Relaxed structures from a DFT study of one N2 molecule on free-standing monolayer 1H-MoS2 with one Mo vacancy

They can include metastable forms, forms that only their symmetry keeps from distorting, and reference structures, such as a clean host or a free molecule. Many lattices were held, and may come from another functional. Learned potentials proposed many of the starting structures, and made any amorphous part.

A sheet (26 Mo, 2 N and 54 S atoms), relaxed in r2SCAN+rVV10:
82
Lattice="14.2902 8.2505 0 -14.2902 8.2505 0 0 0 17" pbc="T T F"
S -3.123 1.818 5.28
S 3.147 1.816 5.281
S 0.016 1.918 5.26
S -7.906 4.578 5.264
S -4.737 4.577 5.268
S -1.576 4.621 5.277
S 1.604 4.624 5.278
S 4.763 4.579 5.269
S 7.93 4.579 5.263
S -12.622 7.295 5.257
S -9.486 7.326 5.276
S -6.328 7.329 5.266
S 6.353 7.33 5.27
S 9.507 7.326 5.274
S 12.64 7.302 5.252
S -3.158 7.354 5.266
S 0.015 7.362 5.265
S 3.186 7.354 5.271
S -7.944 10.085 5.267
S -4.766 10.086 5.265
S -1.57 10.106 5.265
S 1.599 10.106 5.268
S 4.791 10.086 5.27
S 7.968 10.084 5.269
S -3.19 12.823 5.273
S 3.218 12.819 5.275
S 0.011 12.885 5.277
Mo -4.727 2.743 6.83
Mo 4.752 2.743 6.83
Mo -1.531 2.776 6.834
Mo 1.555 2.776 6.828
Mo -9.485 5.49 6.828
Mo -6.326 5.494 6.828
Mo -3.168 5.524 6.828
Mo 0.013 5.54 6.83
Mo 3.195 5.524 6.832
Mo 6.352 5.493 6.83
Mo 9.51 5.49 6.826
Mo -11.107 8.207 6.834
Mo 11.133 8.206 6.823
Mo -7.908 8.253 6.827
Mo -4.75 8.256 6.826
Mo -1.569 8.274 6.827
Mo 1.596 8.274 6.83
Mo 4.777 8.257 6.831
Mo 7.934 8.253 6.831
Mo -6.355 11.003 6.827
Mo -3.175 10.992 6.824
Mo 0.013 11.034 6.826
Mo 3.201 10.993 6.83
Mo 6.382 11.003 6.83
Mo -1.615 13.786 6.83
Mo 1.64 13.786 6.822
S -3.124 1.814 8.378
S 3.148 1.817 8.38
S 0.007 1.923 8.405
S -7.906 4.579 8.394
S -4.737 4.579 8.389
S -1.579 4.625 8.383
S 1.602 4.622 8.384
S 4.764 4.578 8.391
S -12.616 7.302 8.401
S -9.481 7.325 8.382
S -6.327 7.33 8.388
S 6.354 7.329 8.391
S 9.513 7.324 8.382
S -3.159 7.355 8.388
S 0.012 7.364 8.394
S 3.185 7.355 8.392
S -7.941 10.084 8.388
S -4.764 10.086 8.386
S -1.572 10.108 8.387
S 1.596 10.108 8.39
S 4.791 10.087 8.392
S 7.969 10.085 8.391
S -6.357 12.828 8.393
S -3.192 12.818 8.377
S 3.214 12.824 8.381
S 0.015 12.885 8.374
S -1.639 15.546 8.397
N -1.555 13.02 11.58
N -2.084 13.969 11.748

A sheet (26 Mo, 2 N and 54 S atoms), relaxed in r2SCAN+rVV10:
82
Lattice="14.2902 8.2505 0 -14.2902 8.2505 0 0 0 17" pbc="T T F"
S 0.002 1.905 5.279
S -4.748 4.567 5.285
S -1.588 4.611 5.293
S 1.593 4.608 5.295
S 4.754 4.566 5.286
S -9.494 7.315 5.293
S -6.338 7.318 5.285
S -3.169 7.342 5.285
S 0.003 7.349 5.281
S 3.174 7.341 5.285
S 6.343 7.317 5.285
S 9.498 7.314 5.291
S -11.151 10.057 5.299
S -7.952 10.073 5.286
S -4.774 10.074 5.285
S -1.581 10.094 5.285
S 1.587 10.094 5.285
S 4.78 10.074 5.285
S 7.957 10.073 5.284
S 11.155 10.057 5.295
S -6.368 12.816 5.281
S -3.201 12.808 5.292
S 3.206 12.809 5.293
S 6.374 12.817 5.281
S 0.003 12.873 5.295
S -1.66 15.535 5.268
S 1.662 15.537 5.274
Mo -1.541 2.765 6.846
Mo -6.337 5.482 6.846
Mo -3.179 5.512 6.846
Mo 0.003 5.527 6.847
Mo 3.185 5.511 6.847
Mo 6.343 5.482 6.846
Mo -11.116 8.197 6.847
Mo -7.918 8.242 6.846
Mo -4.76 8.245 6.846
Mo 4.766 8.244 6.845
Mo 7.924 8.241 6.845
Mo 11.121 8.197 6.844
Mo -1.58 8.261 6.846
Mo 1.586 8.26 6.846
Mo -9.547 10.982 6.848
Mo -6.365 10.991 6.846
Mo -3.184 10.98 6.846
Mo 0.003 11.021 6.845
Mo 3.19 10.98 6.845
Mo 6.371 10.991 6.845
Mo 9.552 10.982 6.846
Mo -4.789 13.729 6.845
Mo 4.795 13.729 6.846
Mo -1.624 13.775 6.842
Mo 1.63 13.774 6.845
Mo 1.546 2.763 6.851
S 0.002 1.913 8.422
S -4.749 4.566 8.407
S -1.589 4.611 8.4
S 1.594 4.612 8.401
S 4.755 4.567 8.408
S -9.493 7.314 8.399
S -6.337 7.318 8.407
S -3.169 7.342 8.406
S 3.175 7.342 8.407
S 6.344 7.318 8.406
S 9.5 7.314 8.398
S 0.003 7.35 8.411
S -11.149 10.056 8.399
S -7.951 10.073 8.408
S -4.774 10.074 8.407
S -1.581 10.094 8.407
S 1.587 10.094 8.406
S 4.78 10.074 8.406
S 7.957 10.073 8.406
S 11.155 10.056 8.395
S -6.367 12.817 8.41
S -3.199 12.81 8.397
S 3.205 12.809 8.398
S 6.373 12.817 8.41
S 0.002 12.875 8.394
S -1.653 15.541 8.412
S 1.662 15.537 8.416
N -13.705 8.559 11.609
N -0.235 16.088 11.732

A sheet (26 Mo, 2 N and 54 S atoms), relaxed in r2SCAN+rVV10:
82
Lattice="14.2902 8.2505 0 -14.2902 8.2505 0 0 0 17" pbc="T T F"
N -0.277 0.605 6.696
S 0.011 2.264 6.844
S -1.838 15.174 6.871
S -3.193 1.887 7.085
S -4.768 4.606 7.143
S 4.767 4.594 7.144
S -1.607 4.735 7.091
S 1.624 4.678 7.107
S -9.469 7.311 7.138
S 6.329 7.333 7.147
S 9.432 7.292 7.08
S -11.077 10.087 7.086
S -7.929 10.072 7.148
S 7.937 10.099 7.133
S -3.238 12.745 7.138
S -6.383 12.809 7.138
S 1.736 15.477 7.065
S -7.917 4.574 7.159
S -6.34 7.323 7.16
S -3.18 7.376 7.162
S 0.016 7.388 7.157
S 3.187 7.368 7.162
S -4.785 10.058 7.16
S -1.573 10.081 7.173
S 1.609 10.091 7.176
S 4.78 10.083 7.169
S 0.025 12.802 7.163
S 3.226 12.793 7.155
N 13.134 8.376 7.439
Mo 1.637 2.793 8.61
Mo -1.552 2.904 8.631
Mo 11.096 8.157 8.558
Mo -4.749 2.757 8.677
Mo -9.496 5.486 8.714
Mo -6.34 5.494 8.723
Mo -3.184 5.537 8.702
Mo 0.006 5.546 8.689
Mo 3.189 5.527 8.704
Mo 6.347 5.497 8.707
Mo 9.489 5.481 8.687
Mo -11.096 8.236 8.655
Mo -7.919 8.243 8.715
Mo -4.772 8.247 8.731
Mo -1.581 8.263 8.731
Mo 1.604 8.267 8.735
Mo 4.775 8.256 8.728
Mo 7.934 8.252 8.68
Mo -9.527 10.996 8.688
Mo -6.363 10.993 8.718
Mo -3.197 10.959 8.719
Mo 0.019 10.996 8.737
Mo 3.202 10.988 8.736
Mo 6.373 10.996 8.721
Mo -1.63 13.654 8.712
Mo 1.642 13.766 8.686
S -0.038 1.771 9.937
S 11.201 10.026 10.145
S 3.137 1.819 10.21
S -1.578 4.632 10.249
S 1.592 4.568 10.228
S 9.552 7.344 10.194
S -12.701 7.352 10.15
S -1.706 15.481 10.161
S -7.921 4.576 10.285
S -4.74 4.563 10.265
S 4.759 4.574 10.261
S 7.927 4.583 10.271
S -9.527 7.339 10.254
S -6.352 7.322 10.291
S -3.175 7.343 10.288
S 0.014 7.342 10.283
S 3.19 7.336 10.29
S 6.374 7.333 10.267
S -7.958 10.082 10.271
S -4.785 10.073 10.291
S -1.584 10.089 10.293
S 1.606 10.092 10.304
S 4.794 10.083 10.296
S 7.986 10.076 10.257
S -3.223 12.791 10.263
S 3.199 12.839 10.277
S 0.012 12.865 10.264

A sheet (26 Mo, 2 N and 54 S atoms), relaxed in r2SCAN+rVV10:
82
Lattice="14.2902 8.2505 0 -14.2902 8.2505 0 0 0 17" pbc="T T F"
N -0.161 0.294 5.279
N 0 15.711 5.36
S -3.137 1.81 8.597
S 3.138 1.81 8.599
S 0.001 1.912 8.577
S -7.92 4.572 8.582
S -4.751 4.572 8.585
S -1.59 4.615 8.594
S 1.591 4.615 8.594
S 4.752 4.572 8.586
S 7.92 4.572 8.582
S -12.631 7.294 8.578
S -9.496 7.32 8.595
S -6.34 7.323 8.586
S -3.171 7.347 8.586
S 3.172 7.347 8.586
S 6.341 7.323 8.586
S 9.496 7.319 8.594
S 12.629 7.292 8.576
S 0.001 7.355 8.582
S -7.954 10.079 8.586
S -4.777 10.08 8.586
S -1.584 10.1 8.585
S 1.584 10.099 8.585
S 4.777 10.08 8.586
S 7.955 10.078 8.586
S -3.202 12.815 8.594
S 3.203 12.815 8.594
S 0 12.879 8.597
Mo -4.741 2.737 10.147
Mo 4.742 2.737 10.148
Mo -1.543 2.768 10.146
Mo 1.544 2.769 10.149
Mo -9.498 5.484 10.147
Mo -6.339 5.487 10.147
Mo -3.181 5.517 10.146
Mo 0.001 5.532 10.147
Mo 3.182 5.517 10.147
Mo 6.34 5.487 10.147
Mo 9.499 5.484 10.147
Mo -11.118 8.202 10.15
Mo -7.92 8.247 10.147
Mo -4.763 8.25 10.147
Mo 7.921 8.247 10.147
Mo 11.118 8.202 10.148
Mo -1.582 8.266 10.146
Mo 1.583 8.266 10.146
Mo 4.763 8.25 10.147
Mo -6.367 10.997 10.147
Mo -3.187 10.986 10.147
Mo 0 11.027 10.146
Mo 3.187 10.986 10.147
Mo 6.368 10.996 10.147
Mo -1.627 13.779 10.147
Mo 1.627 13.779 10.147
S -3.137 1.812 11.697
S 3.139 1.812 11.698
S 0 1.915 11.72
S -7.919 4.572 11.711
S -4.751 4.572 11.707
S -1.59 4.615 11.699
S 1.591 4.617 11.701
S 4.752 4.572 11.708
S 7.92 4.572 11.712
S -12.63 7.292 11.721
S -9.495 7.319 11.701
S -6.34 7.323 11.707
S -3.171 7.347 11.707
S 3.172 7.348 11.707
S 6.341 7.323 11.708
S 9.496 7.319 11.701
S 12.632 7.293 11.719
S 0 7.355 11.711
S -7.954 10.079 11.708
S -4.777 10.079 11.708
S -1.583 10.099 11.707
S 1.584 10.099 11.707
S 4.778 10.08 11.707
S 7.955 10.079 11.708
S -3.202 12.814 11.7
S 3.203 12.815 11.7
S 0 12.878 11.696
